Relaxed structures from a DFT study of atomic F adsorbed on bare tetragonal SrTiO3(001), SrO-ended

They can include metastable forms and reference structures, such as a clean host or a free molecule. Learned potentials proposed many of the starting structures, and made any amorphous part.

A slab (FO56Sr24Ti16, net moment 1 μB), relaxed in r2SCAN+rVV10 with the first 40 atoms held:
97
Lattice="11.0046 0 0 0 11.0046 0 0 0 25" pbc="T T F"
O 5.495 0.001 5
O 10.998 0.001 5
O 2.754 2.752 5
O 8.257 2.752 5
O 5.495 5.503 5
O 10.998 5.503 5
O 2.754 8.255 5
O 8.257 8.255 5
Sr 2.751 0.003 5.193
Sr 8.253 0.003 5.193
Sr 5.499 2.754 5.193
Sr 11.001 2.754 5.193
Sr 2.751 5.505 5.193
Sr 8.253 5.505 5.193
Sr 5.499 8.256 5.193
Sr 11.001 8.256 5.193
Ti 5.501 0.002 6.918
Ti 11.003 0.002 6.918
Ti 2.749 2.753 6.918
Ti 8.252 2.753 6.918
Ti 5.501 5.505 6.918
Ti 11.003 5.505 6.918
Ti 2.749 8.256 6.918
Ti 8.252 8.256 6.918
O 4.061 1.313 6.957
O 9.564 1.313 6.957
O 1.31 1.441 6.95
O 6.812 1.441 6.95
O 4.188 4.064 6.958
O 9.69 4.064 6.958
O 1.437 4.192 6.951
O 6.939 4.192 6.951
O 4.061 6.816 6.957
O 9.564 6.816 6.957
O 1.31 6.943 6.95
O 6.812 6.943 6.95
O 4.188 9.567 6.958
O 9.69 9.567 6.958
O 1.437 9.694 6.951
O 6.939 9.694 6.951
O 5.499 0.005 8.912
Sr 8.25 0.016 8.921
Sr 5.508 2.699 8.924
O 2.796 2.801 8.922
O 8.238 2.768 8.914
Sr 10.994 2.755 8.924
O 0.002 5.507 8.914
Sr 2.7 5.504 8.934
O 5.494 5.489 8.949
Sr 8.309 5.501 8.926
O 2.757 8.247 8.915
O 8.217 8.216 8.928
Sr 0.005 8.257 8.923
Sr 5.495 8.318 8.928
Sr 2.759 10.994 8.916
O 10.985 10.985 8.894
O 1.45 1.28 10.769
Ti 5.486 5.497 10.806
O 9.55 9.707 10.847
Ti 0.005 0.016 10.881
Ti 5.5 0.036 10.95
O 6.979 1.278 10.865
O 4.222 1.48 10.892
O 9.706 1.453 10.861
Ti 2.733 2.741 10.94
Ti 8.228 2.765 10.94
O 6.767 4.035 10.914
O 1.302 4.054 10.869
O 9.553 4.206 10.878
Ti 0.02 5.507 10.934
O 1.446 6.808 10.884
O 6.945 6.781 10.942
O 4.21 6.952 10.894
O 9.704 6.952 10.888
Ti 2.756 8.246 10.934
Ti 8.27 8.288 10.937
O 1.296 9.549 10.865
O 6.798 9.552 10.887
O 4.05 9.717 10.884
O 4.066 4.239 11.081
Sr 2.705 0 12.645
Sr 8.273 0.025 12.649
Sr 0.013 8.281 12.644
Sr 10.993 2.731 12.65
Sr 8.349 5.52 12.68
Sr 5.496 8.332 12.67
O 0.008 0.007 12.803
O 5.511 0.011 12.844
O 2.572 2.576 12.783
O 8.281 2.735 12.835
Sr 5.421 2.811 12.812
O 0.008 5.498 12.845
Sr 2.737 5.472 12.824
O 5.854 5.833 12.829
O 2.736 8.273 12.837
O 8.304 8.302 12.831
F 4.342 4.4 14.226

A slab (FO56Sr24Ti16, net moment 1 μB), relaxed in r2SCAN+rVV10 with the first 40 atoms held:
97
Lattice="11.0046 0 0 0 11.0046 0 0 0 25" pbc="T T F"
O 5.495 0.001 5
O 10.998 0.001 5
O 2.754 2.752 5
O 8.257 2.752 5
O 5.495 5.503 5
O 10.998 5.503 5
O 2.754 8.255 5
O 8.257 8.255 5
Sr 2.751 0.003 5.193
Sr 8.253 0.003 5.193
Sr 5.499 2.754 5.193
Sr 11.001 2.754 5.193
Sr 2.751 5.505 5.193
Sr 8.253 5.505 5.193
Sr 5.499 8.256 5.193
Sr 11.001 8.256 5.193
Ti 5.501 0.002 6.918
Ti 11.003 0.002 6.918
Ti 2.749 2.753 6.918
Ti 8.252 2.753 6.918
Ti 5.501 5.505 6.918
Ti 11.003 5.505 6.918
Ti 2.749 8.256 6.918
Ti 8.252 8.256 6.918
O 4.061 1.313 6.957
O 9.564 1.313 6.957
O 1.31 1.441 6.95
O 6.812 1.441 6.95
O 4.188 4.064 6.958
O 9.69 4.064 6.958
O 1.437 4.192 6.951
O 6.939 4.192 6.951
O 4.061 6.816 6.957
O 9.564 6.816 6.957
O 1.31 6.943 6.95
O 6.812 6.943 6.95
O 4.188 9.567 6.958
O 9.69 9.567 6.958
O 1.437 9.694 6.951
O 6.939 9.694 6.951
O 0.015 0.006 8.905
O 5.489 -0.001 8.903
Sr 8.254 0.002 8.929
Sr 0 2.749 8.929
O 2.743 2.737 8.904
Sr 5.498 2.751 8.934
O 8.249 2.765 8.901
Sr 2.75 5.505 8.929
O 5.517 5.505 8.901
Sr 8.251 5.504 8.924
O 10.992 5.505 8.9
O 8.249 8.24 8.9
Sr 0.001 8.259 8.933
O 2.75 8.268 8.905
Sr 5.497 8.256 8.929
Sr 2.748 0.001 8.957
O 6.968 1.296 10.84
O 4.044 4.219 10.839
O 1.453 6.788 10.843
O 9.537 9.709 10.842
Ti 0.012 0.001 10.947
Ti 5.489 0.003 10.945
O 1.446 1.305 10.915
O 4.223 1.475 10.892
O 9.71 1.466 10.856
Ti 2.75 2.742 10.946
Ti 8.251 2.746 10.922
O 1.282 4.046 10.851
O 6.791 4.043 10.883
O 9.541 4.213 10.87
Ti 0.005 5.504 10.92
Ti 5.493 5.504 10.922
O 6.961 6.793 10.873
O 4.215 6.962 10.855
O 9.71 6.962 10.878
Ti 2.748 8.268 10.946
Ti 8.251 8.262 10.92
O 1.275 9.531 10.887
O 6.794 9.538 10.85
O 4.053 9.703 10.913
Sr 8.251 5.504 12.644
Sr 8.253 0.002 12.66
Sr 5.496 2.749 12.693
Sr 0.001 2.752 12.673
Sr 2.75 5.505 12.659
Sr 5.497 8.261 12.677
Sr 11.003 8.257 12.683
O 5.613 0.01 12.8
O 8.253 2.749 12.822
O 2.759 2.861 12.803
O 5.496 5.503 12.822
O 11.003 5.501 12.82
O 2.734 8.155 12.806
O 8.25 8.256 12.821
O 10.906 10.99 12.808
Sr 2.753 0.002 12.934
F 2.868 0.041 15.106
